Relaxed structures from a DFT study of Al substituting for Ru at the coincidence interface of RuAl(110) with Ta-terminated WC-type TaN(0001)

They can include metastable forms and reference structures, such as a clean host or a free molecule. Learned potentials proposed many of the starting structures, and made any amorphous part.

A periodic cell (Al73N60Ru71Ta80), relaxed in r2SCAN with the first 64 atoms held:
284
Lattice="5.9655 8.4365 0 -11.931 8.4365 0 0.6049 -0.4314 24.0188" pbc="T T T"
Ru -0.198 3.877 0.05
Ru 2.674 3.873 0.046
Ru -9.371 7.977 0.029
Ru 2.785 8.096 0.05
Ru 5.657 8.091 0.046
Ru -6.388 12.195 0.029
Ru -3.021 3.96 0.136
Ru -6.536 7.944 0.085
Ru -0.039 8.178 0.136
Ru -3.553 12.163 0.085
Al -7.869 5.762 0.229
Al -4.887 9.981 0.229
Al 1.196 1.733 0.281
Al -4.742 5.963 0.293
Al 4.179 5.951 0.281
Al -1.648 6.105 0.28
Al -1.759 10.181 0.293
Al 1.334 10.323 0.28
Al -1.744 1.773 0.514
Al 1.239 5.992 0.514
Al -7.832 10.123 0.498
Al -4.849 14.341 0.498
N -7.121 5.087 20.329
N -4.138 9.305 20.329
N 0.288 2.91 20.411
N 2.993 4.179 20.408
N -2.124 4.574 20.388
N 0.577 5.854 20.417
N -4.454 6.329 20.361
N -9.497 6.762 20.38
N 3.271 7.128 20.411
N -1.829 7.568 20.38
N -6.803 8.029 20.374
N 5.976 8.397 20.408
N 0.858 8.792 20.388
N -9.223 9.69 20.395
N 3.56 10.072 20.417
N -1.472 10.547 20.361
N -6.514 10.981 20.38
N 1.154 11.786 20.38
N -3.82 12.247 20.374
N -6.24 13.908 20.395
Ta -5.48 4.962 21.841
Ta -7.744 6.663 21.811
Ta -5.074 7.925 21.828
Ta -2.498 9.18 21.841
Ta -4.761 10.881 21.811
Ta -2.091 12.143 21.828
Ta -0.699 1.495 21.908
Ta 2.005 2.802 21.868
Ta -3.192 3.158 21.86
Ta -0.463 4.375 21.855
Ta 2.284 5.713 21.908
Ta -2.798 6.119 21.855
Ta 4.987 7.02 21.868
Ta -0.21 7.376 21.86
Ta -10.173 8.265 21.854
Ta 2.52 8.593 21.855
Ta -7.499 9.578 21.879
Ta 0.185 10.337 21.855
Ta -7.19 12.484 21.854
Ta -4.517 13.796 21.879
Ru -2.602 7.623 24.012
Ru 0.381 11.841 24.012
Al -4.739 3.882 2.289
Ru -6.281 5.932 2.281
Ru -3.242 5.973 2.32
Al -10.755 8.017 2.334
Al -4.775 8.023 2.268
Al -1.755 8.099 2.286
Ru -6.262 10.117 2.331
Ru -3.296 10.152 2.278
Ru -0.259 10.191 2.32
Al -7.772 12.236 2.332
Al -1.792 12.242 2.269
Ru -3.28 14.334 2.334
Ru -0.246 1.738 2.404
Al -1.723 3.861 2.388
Al 1.21 3.878 2.355
Ru -0.29 5.988 2.383
Ru 2.739 5.956 2.408
Al -7.817 8.03 2.361
Al 1.262 8.078 2.391
Al 4.192 8.096 2.357
Ru -9.307 10.163 2.384
Ru 2.69 10.204 2.38
Al -4.832 12.249 2.361
Ru -6.326 14.381 2.388
Al -7.745 5.933 4.444
Al -4.769 5.943 4.433
Ru -9.261 8.04 4.436
Ru -6.251 8.037 4.41
Ru -3.266 8.048 4.407
Al -7.754 10.149 4.447
Al -4.752 10.149 4.427
Al -1.784 10.162 4.429
Ru -6.277 12.261 4.432
Ru -3.266 12.259 4.411
Ru -0.287 12.269 4.412
Al -1.792 1.742 4.488
Al 1.194 1.737 4.52
Ru 2.693 3.846 4.455
Ru -3.272 3.853 4.453
Ru -0.293 3.856 4.474
Al -1.779 5.959 4.502
Al 1.202 5.961 4.51
Al 4.176 5.955 4.537
Ru -0.288 8.069 4.453
Ru 2.692 8.069 4.482
Ru 5.675 8.059 4.459
Al 1.203 10.177 4.5
Al -4.77 14.367 4.461
Al -4.761 8.032 6.519
Al -1.782 8.042 6.549
Al -7.757 8.052 6.498
Ru -3.281 10.145 6.545
Ru -6.233 10.152 6.52
Al -4.764 12.271 6.488
Al -1.784 12.257 6.53
Ru -0.326 1.738 6.571
Al -4.766 3.824 6.556
Al 1.189 3.843 6.554
Al -1.784 3.853 6.609
Ru -6.268 5.928 6.554
Ru -3.281 5.932 6.587
Ru -0.287 5.957 6.628
Ru 2.679 5.954 6.617
Al -10.711 8.066 6.56
Al 1.196 8.065 6.609
Al 4.172 8.056 6.568
Ru -9.219 10.179 6.561
Ru -0.3 10.153 6.582
Ru 2.697 10.174 6.621
Al -7.739 12.286 6.553
Ru -6.238 14.394 6.581
Ru -3.268 14.377 6.559
Al 1.192 1.723 8.533
Al -4.828 5.904 8.642
Al 4.23 5.961 8.649
Ru -6.305 8.041 8.617
Al -1.858 10.138 8.636
Al -7.668 10.204 8.566
Ru -6.208 12.274 8.632
Ru -3.336 12.26 8.623
Al -1.737 1.775 8.749
Ru 2.671 3.835 8.698
Ru -0.24 3.86 8.739
Al -7.768 5.906 8.671
Al -1.792 5.911 8.746
Ru -3.281 8.004 8.663
Ru -9.178 8.108 8.705
Ru -0.325 8.056 8.748
Ru 2.722 8.097 8.735
Ru 5.675 8.086 8.667
Al -4.786 10.121 8.658
Al 1.184 10.135 8.741
Ru -0.298 12.218 8.675
Al -4.732 14.413 8.67
Ru -3.29 3.816 8.751
Al 1.22 6.005 8.761
Al -10.767 7.964 10.549
Al -4.83 7.995 10.51
Al -1.873 12.223 10.51
Al -7.687 12.363 10.528
Al -1.734 3.847 10.748
Al 1.213 8.095 10.744
Al -4.753 12.274 10.741
Al -4.871 3.63 10.789
Al 1.308 4.086 10.813
Al -1.924 7.874 10.784
Al -7.62 7.958 10.758
Al 4.322 8.209 10.769
Al -9.148 10.098 10.822
Ru 0.171 1.838 10.93
Ru -3.541 5.826 10.924
Ru 2.934 6.079 10.907
Ru -0.601 10.057 10.935
Ru -6.358 5.806 10.984
Ru -0.253 5.975 11.041
Ru -3.443 10.08 10.977
Ru -6.369 10.197 10.96
Ru 2.791 10.163 11.03
Ru -6.176 14.38 10.996
Ru -3.271 14.42 10.982
Ta -5.124 7.884 13.145
Ta -2.133 12.113 13.146
Ta -0.786 1.469 13.191
Ta -3.084 3.266 13.209
Ta -0.409 4.426 13.212
Ta -5.356 4.968 13.221
Ta 2.189 5.682 13.217
Ta -2.684 6.226 13.206
Ta -7.796 6.589 13.19
Ta 4.894 6.909 13.21
Ta -0.107 7.487 13.209
Ta -10.23 8.281 13.163
Ta 2.577 8.647 13.204
Ta -2.383 9.194 13.219
Ta -7.565 9.557 13.207
Ta 0.299 10.44 13.205
Ta -4.817 10.803 13.18
Ta -7.267 12.471 13.172
Ta -4.564 13.768 13.178
Ta 1.941 2.706 13.256
N -7.11 5.078 14.647
N -6.838 8.014 14.644
N 5.946 8.391 14.644
N -4.133 9.298 14.645
N -6.556 10.941 14.645
N -3.858 12.228 14.636
N -3.573 15.154 14.639
N 0.273 2.889 14.679
N -4.733 3.389 14.709
N 2.96 4.172 14.667
N -2.065 4.629 14.69
N 0.558 5.874 14.683
N -4.416 6.343 14.654
N 3.245 7.104 14.683
N -1.754 7.611 14.706
N 0.917 8.849 14.691
N -9.259 9.664 14.682
N 3.546 10.09 14.674
N -1.434 10.557 14.654
N -6.275 13.886 14.65
Ta -0.704 1.505 16.094
Ta 1.983 2.776 16.102
Ta -3.069 3.217 16.1
Ta -0.398 4.464 16.103
Ta -5.443 4.924 16.086
Ta 2.276 5.725 16.104
Ta -2.761 6.184 16.093
Ta -7.838 6.607 16.068
Ta 4.963 6.996 16.088
Ta -0.088 7.437 16.101
Ta -5.144 7.88 16.055
Ta -10.245 8.265 16.07
Ta 2.585 8.682 16.099
Ta -2.462 9.145 16.084
Ta -7.548 9.546 16.082
Ta 0.222 10.401 16.092
Ta -4.855 10.826 16.065
Ta -2.161 12.098 16.054
Ta -7.261 12.485 16.074
Ta -4.566 13.762 16.07
N 0.293 2.912 17.544
N 2.985 4.187 17.539
N -2.084 4.614 17.537
N -7.142 5.06 17.504
N 0.597 5.87 17.544
N -4.457 6.329 17.514
N 3.277 7.131 17.542
N -1.779 7.58 17.53
N -6.838 8.016 17.509
N 5.968 8.405 17.532
N 0.899 8.832 17.537
N -4.159 9.279 17.503
N -9.237 9.676 17.53
N 3.581 10.087 17.54
N -1.474 10.548 17.514
N -6.552 10.956 17.516
N 1.204 11.797 17.53
N -3.856 12.235 17.505
N -6.254 13.896 17.523
N -3.571 15.174 17.512
Ta -7.831 6.615 18.941
Ta -5.144 7.88 18.943
Ta -4.848 10.834 18.941
Ta -2.162 12.099 18.942
Ta -0.701 1.506 18.996
Ta 1.991 2.782 18.981
Ta -3.088 3.195 18.977
Ta -0.406 4.46 18.983
Ta -5.451 4.919 18.953
Ta 2.281 5.725 18.998
Ta -2.78 6.163 18.966
Ta 4.975 7.001 18.977
Ta -0.106 7.414 18.977
Ta -10.229 8.283 18.967
Ta 2.578 8.679 18.982
Ta -2.468 9.137 18.953
Ta -7.534 9.562 18.973
Ta 0.203 10.381 18.966
Ta -7.246 12.502 18.967
Ta -4.552 13.78 18.969

A periodic cell (Al73N60Ru71Ta80), relaxed in r2SCAN with the first 64 atoms held:
284
Lattice="5.9655 8.4365 0 -11.931 8.4365 0 0.6049 -0.4314 24.0188" pbc="T T T"
Ru -0.198 3.877 0.05
Ru 2.674 3.873 0.046
Ru -9.371 7.977 0.029
Ru 2.785 8.096 0.05
Ru 5.657 8.091 0.046
Ru -6.388 12.195 0.029
Ru -3.021 3.96 0.136
Ru -6.536 7.944 0.085
Ru -0.039 8.178 0.136
Ru -3.553 12.163 0.085
Al -7.869 5.762 0.229
Al -4.887 9.981 0.229
Al 1.196 1.733 0.281
Al -4.742 5.963 0.293
Al 4.179 5.951 0.281
Al -1.648 6.105 0.28
Al -1.759 10.181 0.293
Al 1.334 10.323 0.28
Al -1.744 1.773 0.514
Al 1.239 5.992 0.514
Al -7.832 10.123 0.498
Al -4.849 14.341 0.498
N -7.121 5.087 20.329
N -4.138 9.305 20.329
N 0.288 2.91 20.411
N 2.993 4.179 20.408
N -2.124 4.574 20.388
N 0.577 5.854 20.417
N -4.454 6.329 20.361
N -9.497 6.762 20.38
N 3.271 7.128 20.411
N -1.829 7.568 20.38
N -6.803 8.029 20.374
N 5.976 8.397 20.408
N 0.858 8.792 20.388
N -9.223 9.69 20.395
N 3.56 10.072 20.417
N -1.472 10.547 20.361
N -6.514 10.981 20.38
N 1.154 11.786 20.38
N -3.82 12.247 20.374
N -6.24 13.908 20.395
Ta -5.48 4.962 21.841
Ta -7.744 6.663 21.811
Ta -5.074 7.925 21.828
Ta -2.498 9.18 21.841
Ta -4.761 10.881 21.811
Ta -2.091 12.143 21.828
Ta -0.699 1.495 21.908
Ta 2.005 2.802 21.868
Ta -3.192 3.158 21.86
Ta -0.463 4.375 21.855
Ta 2.284 5.713 21.908
Ta -2.798 6.119 21.855
Ta 4.987 7.02 21.868
Ta -0.21 7.376 21.86
Ta -10.173 8.265 21.854
Ta 2.52 8.593 21.855
Ta -7.499 9.578 21.879
Ta 0.185 10.337 21.855
Ta -7.19 12.484 21.854
Ta -4.517 13.796 21.879
Ru -2.602 7.623 24.012
Ru 0.381 11.841 24.012
Al -4.754 8.026 2.238
Al -4.748 3.881 2.289
Ru -6.283 5.935 2.279
Ru -3.242 5.969 2.32
Al -10.753 8.017 2.321
Al -7.829 8.03 2.346
Al -1.763 8.102 2.288
Al 4.168 8.092 2.33
Ru -6.264 10.116 2.334
Ru -3.299 10.161 2.284
Ru -0.262 10.189 2.32
Al -7.772 12.235 2.337
Al -1.792 12.243 2.27
Ru -3.284 14.33 2.336
Ru -0.247 1.737 2.411
Al -1.719 3.861 2.389
Al 1.206 3.878 2.359
Ru 2.731 5.947 2.412
Ru -0.292 5.991 2.385
Al 1.26 8.078 2.387
Ru -9.312 10.169 2.389
Ru 2.688 10.209 2.383
Al -4.841 12.251 2.364
Ru -6.327 14.382 2.39
Ru -6.218 8.038 4.349
Ru -3.275 3.853 4.444
Al -7.752 5.936 4.448
Al -4.769 5.934 4.433
Ru -9.266 8.046 4.423
Ru -3.274 8.052 4.411
Ru -0.293 8.071 4.449
Ru 5.633 8.062 4.405
Al -1.794 10.164 4.435
Ru -6.281 12.266 4.442
Ru -3.275 12.266 4.417
Ru -0.3 12.27 4.415
Al 1.19 1.737 4.548
Al -1.79 1.752 4.51
Ru 2.686 3.833 4.466
Ru -0.29 3.857 4.484
Al 4.162 5.948 4.54
Al -1.787 5.96 4.504
Al 1.201 5.959 4.512
Ru 2.681 8.077 4.478
Al -7.756 10.151 4.465
Al -4.765 10.162 4.451
Al 1.192 10.182 4.503
Al -4.775 14.373 4.473
Al -7.644 8.045 6.331
Al -10.834 8.065 6.411
Al -4.769 3.825 6.545
Al -4.795 8.043 6.521
Al -4.763 12.285 6.501
Al -1.806 12.267 6.535
Ru -0.315 1.75 6.619
Al 1.202 3.835 6.574
Al -1.807 3.854 6.597
Ru -6.272 5.923 6.555
Ru -3.296 5.945 6.587
Ru -0.293 5.954 6.622
Ru 2.669 5.963 6.621
Al -1.792 8.043 6.551
Al 1.183 8.07 6.606
Al 4.172 8.068 6.555
Ru -3.291 10.146 6.558
Ru -6.262 10.162 6.565
Ru -0.313 10.158 6.588
Ru 2.685 10.175 6.622
Al -7.762 12.275 6.559
Ru -6.253 14.394 6.587
Ru -3.274 14.469 6.645
Ru -9.225 10.073 6.668
Al -9.162 8.046 8.462
Al -4.862 5.917 8.644
Ru -6.488 8.047 8.645
Ru -6.219 12.283 8.643
Ru -3.34 12.26 8.643
Al 1.182 1.85 8.674
Ru -3.315 3.836 8.744
Ru -0.297 3.904 8.721
Ru 2.683 3.875 8.686
Al -7.707 5.788 8.686
Al -1.826 5.935 8.741
Al 4.237 5.976 8.665
Ru -3.323 8.008 8.665
Ru -0.335 8.05 8.746
Ru 2.726 8.087 8.724
Ru 5.751 8.096 8.654
Al -4.805 10.123 8.671
Al -1.871 10.125 8.65
Al 1.193 10.12 8.745
Al -7.687 10.299 8.708
Ru -0.29 12.186 8.674
Al -4.803 14.339 8.7
Al -1.77 1.78 8.759
Al 1.212 6.003 8.761
Al -4.894 8.013 10.491
Al -1.859 12.204 10.524
Al -10.734 8.101 10.577
Al -7.724 12.328 10.553
Al -1.785 3.872 10.748
Al 1.214 8.077 10.739
Al 4.315 8.204 10.748
Al -4.883 3.641 10.795
Al 1.298 4.012 10.765
Al -1.933 7.873 10.782
Al -4.767 12.271 10.754
Ru -0.056 1.859 10.909
Ru -3.578 5.85 10.925
Ru 2.931 6.072 10.914
Al -7.718 8.06 10.856
Ru -0.576 10.043 10.935
Ru -6.404 5.848 10.991
Ru -0.25 5.959 11.042
Ru -3.421 10.072 10.984
Ru -9.176 10.183 10.973
Ru -6.289 10.206 10.983
Ru 2.759 10.154 11.04
Ru -6.16 14.417 10.981
Ru -3.3 14.44 10.961
Ta -5.12 7.899 13.143
Ta -0.8 1.468 13.212
Ta 1.942 2.694 13.194
Ta -3.088 3.264 13.213
Ta -0.41 4.421 13.206
Ta -5.353 4.967 13.224
Ta 2.187 5.684 13.215
Ta -2.686 6.222 13.203
Ta -7.783 6.575 13.204
Ta 4.911 6.916 13.208
Ta -0.107 7.478 13.21
Ta -10.23 8.253 13.161
Ta 2.575 8.642 13.204
Ta -2.376 9.189 13.221
Ta -7.535 9.572 13.2
Ta 0.302 10.439 13.21
Ta -4.798 10.809 13.188
Ta -2.127 12.105 13.157
Ta -7.25 12.483 13.166
Ta -4.544 13.781 13.177
N -6.832 8.013 14.643
N -4.125 9.297 14.649
N -6.544 10.944 14.647
N -3.848 12.231 14.644
N -3.561 15.158 14.647
N 0.269 2.882 14.675
N -4.732 3.389 14.711
N 2.97 4.173 14.657
N -2.065 4.628 14.69
N -7.104 5.074 14.656
N 0.559 5.869 14.683
N -4.414 6.341 14.653
N 3.248 7.101 14.68
N -1.752 7.607 14.707
N 5.953 8.389 14.652
N 0.917 8.846 14.691
N -9.251 9.67 14.652
N 3.543 10.087 14.683
N -1.429 10.556 14.658
N -6.265 13.89 14.65
Ta -0.702 1.503 16.098
Ta 1.984 2.777 16.086
Ta -3.068 3.216 16.102
Ta -0.396 4.461 16.1
Ta -5.44 4.925 16.088
Ta 2.28 5.721 16.1
Ta -2.759 6.182 16.092
Ta -7.833 6.608 16.072
Ta 4.967 6.995 16.088
Ta -0.086 7.434 16.101
Ta -5.141 7.88 16.056
Ta -10.239 8.267 16.067
Ta 2.586 8.679 16.1
Ta -2.459 9.143 16.086
Ta -7.544 9.547 16.076
Ta 0.224 10.4 16.095
Ta -4.85 10.827 16.068
Ta -2.158 12.098 16.059
Ta -7.256 12.486 16.068
Ta -4.561 13.765 16.072
N 0.297 2.91 17.54
N 2.987 4.186 17.534
N -2.082 4.613 17.537
N -7.139 5.06 17.507
N 0.599 5.867 17.543
N -4.455 6.329 17.515
N -9.533 6.738 17.514
N 3.279 7.129 17.541
N -1.778 7.578 17.531
N -6.836 8.018 17.509
N 5.97 8.405 17.534
N 0.901 8.83 17.538
N -4.157 9.279 17.505
N -9.235 9.678 17.523
N 3.582 10.086 17.543
N -1.472 10.546 17.516
N -6.55 10.957 17.514
N 1.206 11.796 17.532
N -3.854 12.236 17.508
N -6.252 13.896 17.523
Ta -7.83 6.616 18.942
Ta -5.143 7.881 18.943
Ta -4.847 10.834 18.941
Ta -2.161 12.099 18.944
Ta -0.7 1.506 18.996
Ta 1.993 2.782 18.976
Ta -3.087 3.194 18.977
Ta -0.404 4.46 18.982
Ta -5.45 4.919 18.955
Ta 2.282 5.724 18.997
Ta -2.778 6.162 18.966
Ta 4.976 7 18.976
Ta -0.105 7.412 18.977
Ta -10.228 8.284 18.966
Ta 2.578 8.678 18.983
Ta -2.467 9.137 18.954
Ta -7.533 9.562 18.97
Ta 0.204 10.38 18.967
Ta -7.245 12.502 18.966
Ta -4.551 13.78 18.969

A periodic cell (Al73N60Ru71Ta80), relaxed in r2SCAN with the first 64 atoms held:
284
Lattice="5.9655 8.4365 0 -11.931 8.4365 0 0.6049 -0.4314 24.0188" pbc="T T T"
Ru -0.198 3.877 0.05
Ru 2.674 3.873 0.046
Ru -9.371 7.977 0.029
Ru 2.785 8.096 0.05
Ru 5.657 8.091 0.046
Ru -6.388 12.195 0.029
Ru -3.021 3.96 0.136
Ru -6.536 7.944 0.085
Ru -0.039 8.178 0.136
Ru -3.553 12.163 0.085
Al -7.869 5.762 0.229
Al -4.887 9.981 0.229
Al 1.196 1.733 0.281
Al -4.742 5.963 0.293
Al 4.179 5.951 0.281
Al -1.648 6.105 0.28
Al -1.759 10.181 0.293
Al 1.334 10.323 0.28
Al -1.744 1.773 0.514
Al 1.239 5.992 0.514
Al -7.832 10.123 0.498
Al -4.849 14.341 0.498
N -7.121 5.087 20.329
N -4.138 9.305 20.329
N 0.288 2.91 20.411
N 2.993 4.179 20.408
N -2.124 4.574 20.388
N 0.577 5.854 20.417
N -4.454 6.329 20.361
N -9.497 6.762 20.38
N 3.271 7.128 20.411
N -1.829 7.568 20.38
N -6.803 8.029 20.374
N 5.976 8.397 20.408
N 0.858 8.792 20.388
N -9.223 9.69 20.395
N 3.56 10.072 20.417
N -1.472 10.547 20.361
N -6.514 10.981 20.38
N 1.154 11.786 20.38
N -3.82 12.247 20.374
N -6.24 13.908 20.395
Ta -5.48 4.962 21.841
Ta -7.744 6.663 21.811
Ta -5.074 7.925 21.828
Ta -2.498 9.18 21.841
Ta -4.761 10.881 21.811
Ta -2.091 12.143 21.828
Ta -0.699 1.495 21.908
Ta 2.005 2.802 21.868
Ta -3.192 3.158 21.86
Ta -0.463 4.375 21.855
Ta 2.284 5.713 21.908
Ta -2.798 6.119 21.855
Ta 4.987 7.02 21.868
Ta -0.21 7.376 21.86
Ta -10.173 8.265 21.854
Ta 2.52 8.593 21.855
Ta -7.499 9.578 21.879
Ta 0.185 10.337 21.855
Ta -7.19 12.484 21.854
Ta -4.517 13.796 21.879
Ru -2.602 7.623 24.012
Ru 0.381 11.841 24.012
Al -4.737 3.882 2.288
Ru -6.281 5.931 2.28
Ru -3.24 5.973 2.316
Al -10.755 8.017 2.334
Al -4.775 8.022 2.268
Al -1.753 8.1 2.286
Ru -6.262 10.116 2.329
Ru -3.297 10.151 2.276
Ru -0.254 10.192 2.315
Al -7.77 12.235 2.333
Al -1.789 12.241 2.268
Ru -3.278 14.334 2.333
Ru -0.246 1.736 2.405
Al -1.718 3.862 2.387
Al 1.212 3.878 2.355
Ru -0.286 5.989 2.383
Ru 2.741 5.956 2.409
Al -7.815 8.029 2.36
Al 1.268 8.079 2.388
Al 4.195 8.096 2.357
Ru -9.307 10.162 2.386
Ru 2.696 10.207 2.384
Al -4.833 12.249 2.36
Ru -6.324 14.382 2.389
Al -7.751 5.93 4.446
Al -4.759 5.943 4.429
Ru -9.26 8.043 4.432
Ru -6.25 8.031 4.408
Ru -3.264 8.052 4.405
Ru -0.279 8.067 4.447
Al -7.747 10.148 4.445
Al -4.765 10.146 4.431
Al -1.768 10.163 4.41
Ru -6.274 12.265 4.434
Ru -3.267 12.253 4.408
Ru -0.281 12.275 4.411
Al -1.771 1.743 4.508
Al 1.181 1.736 4.516
Ru -3.264 3.849 4.451
Ru 2.695 3.841 4.456
Ru -0.287 3.86 4.475
Al -1.78 5.96 4.498
Al 1.214 5.962 4.51
Al 4.176 5.954 4.538
Ru 2.699 8.076 4.481
Ru 5.676 8.054 4.463
Al 1.204 10.179 4.498
Al -4.763 14.365 4.46
Ru -6.259 5.927 6.545
Al -7.755 8.044 6.487
Al -4.762 8.035 6.518
Al -1.774 8.037 6.54
Ru -6.254 10.146 6.538
Ru -3.255 10.142 6.511
Ru -9.236 10.179 6.541
Al -4.765 12.254 6.492
Al -1.779 12.261 6.524
Ru -0.293 1.744 6.612
Al -4.761 3.824 6.55
Al -1.78 3.848 6.604
Al 1.199 3.856 6.559
Ru -3.276 5.932 6.587
Ru -0.282 5.958 6.617
Ru 2.69 5.966 6.622
Al -10.714 8.062 6.556
Al 1.2 8.068 6.606
Al 4.188 8.066 6.574
Ru -0.295 10.154 6.58
Ru 2.702 10.174 6.619
Al -7.727 12.285 6.555
Ru -6.23 14.386 6.582
Ru -3.273 14.367 6.564
Al -4.722 10.094 8.549
Al 1.284 1.745 8.644
Al -4.83 5.897 8.635
Ru -9.171 8.06 8.646
Ru -6.315 8.061 8.644
Al -1.858 10.137 8.626
Al -7.774 10.205 8.566
Ru -3.331 12.251 8.626
Ru -3.292 3.813 8.744
Ru -0.246 3.861 8.724
Ru 2.698 3.882 8.659
Al -7.754 5.9 8.664
Al -1.779 5.903 8.739
Al 4.259 5.975 8.656
Ru -3.269 7.995 8.659
Ru -0.324 8.059 8.743
Ru 2.724 8.098 8.734
Ru 5.693 8.094 8.674
Al 1.185 10.132 8.74
Ru -6.189 12.219 8.684
Ru -0.296 12.214 8.67
Al -4.743 14.411 8.686
Al -1.741 1.772 8.755
Al 1.213 6.006 8.754
Al -4.789 7.889 10.499
Al -10.677 8.09 10.536
Al -1.855 12.241 10.51
Al -7.759 12.436 10.526
Al -1.732 3.836 10.737
Al 1.192 8.11 10.742
Al -4.895 3.628 10.786
Al 1.349 4.024 10.768
Al -1.906 7.844 10.787
Al -7.763 8 10.764
Al 4.356 8.229 10.775
Al -6.234 10.2 10.839
Al -4.673 12.351 10.762
Ru 0.051 1.858 10.925
Ru -3.522 5.784 10.93
Ru 2.927 6.137 10.925
Ru -0.654 10.056 10.935
Ru -6.373 5.858 10.98
Ru -0.225 5.945 11.04
Ru -3.555 10.061 10.987
Ru -8.976 10.223 10.989
Ru 2.783 10.163 11.036
Ru -6.162 14.402 10.993
Ru -3.273 14.428 10.981
Ta -2.139 12.125 13.141
Ta -0.792 1.469 13.205
Ta 1.931 2.711 13.211
Ta -3.093 3.263 13.205
Ta -0.409 4.425 13.206
Ta -5.355 4.964 13.217
Ta 2.165 5.698 13.216
Ta -2.683 6.225 13.208
Ta -7.777 6.588 13.192
Ta 4.899 6.915 13.215
Ta -0.114 7.49 13.21
Ta -5.121 7.902 13.154
Ta -10.238 8.263 13.156
Ta 2.569 8.646 13.202
Ta -2.392 9.19 13.214
Ta -7.551 9.572 13.223
Ta 0.287 10.436 13.202
Ta -4.838 10.818 13.228
Ta -7.277 12.458 13.161
Ta -4.566 13.778 13.188
N -7.109 5.076 14.648
N -4.42 6.345 14.65
N -6.836 8.013 14.649
N -1.441 10.556 14.648
N -3.858 12.229 14.646
N -3.567 15.158 14.639
N 0.266 2.883 14.678
N -4.739 3.388 14.703
N 2.956 4.172 14.655
N -2.07 4.629 14.688
N 0.552 5.874 14.688
N 3.239 7.102 14.679
N -1.758 7.615 14.706
N 5.947 8.39 14.65
N 0.911 8.849 14.689
N -4.137 9.296 14.655
N -9.251 9.666 14.655
N 3.541 10.088 14.678
N -6.556 10.947 14.672
N -6.277 13.893 14.652
Ta -0.707 1.503 16.097
Ta 1.979 2.775 16.091
Ta -3.072 3.216 16.098
Ta -0.402 4.463 16.1
Ta -5.445 4.925 16.084
Ta 2.272 5.723 16.101
Ta -2.764 6.185 16.091
Ta -7.838 6.607 16.069
Ta 4.961 6.997 16.089
Ta -0.092 7.437 16.101
Ta -5.146 7.88 16.061
Ta -10.244 8.265 16.066
Ta 2.581 8.682 16.099
Ta -2.464 9.146 16.085
Ta -7.548 9.546 16.086
Ta 0.218 10.401 16.09
Ta -4.857 10.828 16.081
Ta -2.163 12.099 16.055
Ta -7.264 12.487 16.072
Ta -4.567 13.766 16.075
N 0.292 2.911 17.541
N 2.983 4.188 17.535
N -2.086 4.613 17.536
N -7.142 5.06 17.504
N 0.594 5.869 17.543
N -4.458 6.329 17.515
N 3.275 7.131 17.541
N -1.782 7.58 17.53
N -6.84 8.017 17.512
N 5.967 8.405 17.533
N 0.897 8.832 17.536
N -4.159 9.279 17.508
N -9.24 9.677 17.526
N 3.579 10.087 17.541
N -1.476 10.548 17.513
N -6.554 10.958 17.521
N 1.202 11.797 17.529
N -3.856 12.237 17.51
N -6.256 13.897 17.524
N -3.571 15.175 17.513
Ta -7.832 6.616 18.942
Ta -5.145 7.881 18.945
Ta -4.849 10.835 18.945
Ta -2.162 12.099 18.943
Ta -0.702 1.506 18.996
Ta 1.99 2.782 18.978
Ta -3.089 3.195 18.976
Ta -0.406 4.46 18.982
Ta -5.451 4.919 18.953
Ta 2.28 5.725 18.997
Ta -2.78 6.162 18.965
Ta 4.973 7.001 18.977
Ta -0.107 7.413 18.977
Ta -10.23 8.284 18.966
Ta 2.576 8.679 18.982
Ta -2.469 9.137 18.954
Ta -7.536 9.562 18.974
Ta 0.202 10.381 18.965
Ta -7.247 12.503 18.968
Ta -4.553 13.781 18.97
